Relaxed structures: P41212 SiO2(001) on I23 Bi12SiO20(100)

4 cells of SiO2(001) on 1 of Bi12SiO20(100), with [100] along [001]; the film is strained by +1.6% and +1.6% in the plane and −0.9% along its normal. The learned potential PET-MAD placed the film on the substrate, for up to three pairs of terminations. DFT then relaxed up to 6 Å on each side of the interface, with the rest of the substrate held and the rest of the film rigid, and the same atoms of each slab alone.

The strained slab of P41212 SiO2(001) alone (88 O and 44 Si atoms), relaxed in r2SCAN+rVV10:
132
Lattice="10.0701 0 0 0 10.0701 0 0 0 33.6" pbc="T T F"
O 7.172 6.125 7.181
O 2.638 7.477 7.977
Si 7.63 5.993 8.624
O 9.1 5.388 9.036
Si 2.619 8.687 9.104
O 8.962 0.02 9.165
Si 2.726 6.323 9.194
Si 7.713 9.135 9.212
O 3.909 9.651 9.199
O 1.417 9.76 9.184
O 4.119 5.533 9.286
O 7.784 7.609 9.316
O 6.426 10.019 9.345
O 1.562 5.242 9.381
O 6.703 5.254 9.77
Si 0.13 5.073 10.13
Si 0.18 9.97 10.18
Si 5.244 5.028 10.341
O 2.58 7.557 10.306
Si 5.088 9.808 10.268
O 5.039 3.479 10.771
O 0.023 3.602 10.787
O 5.33 8.42 11.036
O 10.026 8.638 11.019
O 0.203 1.119 11.205
O 4.969 0.944 11.309
O 0.082 6.05 11.423
O 5.065 5.87 11.72
Si 4.838 2.426 11.97
Si 9.914 2.519 11.959
Si 9.874 7.463 12.096
Si 4.89 7.384 12.199
O 3.358 2.538 12.593
O 8.421 2.525 12.587
O 8.332 7.539 12.574
O 3.386 7.614 12.658
O 5.9 2.614 13.188
O 0.847 2.687 13.222
O 0.81 7.695 13.334
O 5.83 7.684 13.463
Si 2.34 2.86 13.81
Si 7.375 2.86 13.81
Si 2.34 7.894 13.81
Si 7.375 7.894 13.81
O 2.548 4.394 14.267
O 7.583 4.394 14.267
O 2.548 9.429 14.267
O 7.583 9.429 14.267
O 2.662 1.876 15.05
O 7.697 1.876 15.05
O 2.662 6.911 15.05
O 7.697 6.911 15.05
Si 2.868 0.341 15.507
Si 7.903 0.341 15.507
Si 2.868 5.377 15.507
Si 7.903 5.377 15.507
O 4.402 0.138 15.964
O 9.437 0.138 15.964
O 4.402 5.173 15.964
O 9.437 5.173 15.964
O 1.885 0.016 16.747
O 6.92 0.016 16.747
O 1.885 5.051 16.747
O 6.92 5.051 16.747
Si 0.349 4.852 17.205
Si 5.384 4.852 17.205
Si 0.349 9.887 17.205
Si 5.384 9.887 17.205
O 0.139 3.318 17.663
O 5.174 3.318 17.663
O 0.139 8.353 17.663
O 5.174 8.353 17.663
O 0.027 0.8 18.445
O 5.062 0.8 18.445
O 0.027 5.835 18.445
O 5.062 5.835 18.445
Si 4.857 2.335 18.903
Si 9.892 2.335 18.903
Si 4.857 7.37 18.903
Si 9.892 7.37 18.903
O 3.323 2.536 19.362
O 8.358 2.536 19.362
O 3.323 7.571 19.362
O 8.358 7.571 19.362
O 0.805 2.662 20.142
O 5.84 2.662 20.142
O 0.805 7.697 20.142
O 5.84 7.697 20.142
Si 2.34 2.86 20.602
Si 7.375 2.86 20.602
Si 2.34 7.894 20.602
Si 7.375 7.894 20.602
O 2.548 4.394 21.059
O 7.583 4.394 21.059
O 2.548 9.429 21.059
O 7.583 9.429 21.059
O 2.636 1.875 21.85
O 7.671 1.875 21.85
O 2.636 6.91 21.85
O 7.671 6.91 21.85
Si 2.838 0.339 22.308
Si 7.873 0.339 22.308
Si 2.838 5.374 22.308
Si 7.873 5.374 22.308
O 4.355 0.149 22.811
O 9.39 0.149 22.811
O 4.355 5.184 22.811
O 9.39 5.184 22.811
O 1.837 0 23.525
O 6.872 0 23.525
O 1.837 5.035 23.525
O 6.872 5.035 23.525
Si 0.314 4.891 24.042
Si 5.349 4.891 24.042
Si 0.314 9.926 24.042
Si 5.349 9.926 24.042
O 0.035 3.389 24.57
O 5.07 3.389 24.57
O 0.035 8.424 24.57
O 5.07 8.424 24.57
O 0.108 0.918 25.246
O 5.143 0.918 25.246
O 0.108 5.953 25.246
O 5.143 5.953 25.246
Si 0.776 2.345 25.55
Si 5.811 2.345 25.55
Si 0.776 7.38 25.55
Si 5.811 7.38 25.55
O 1.957 2.659 26.435
O 6.992 2.659 26.435
O 1.957 7.694 26.435
O 6.992 7.694 26.435
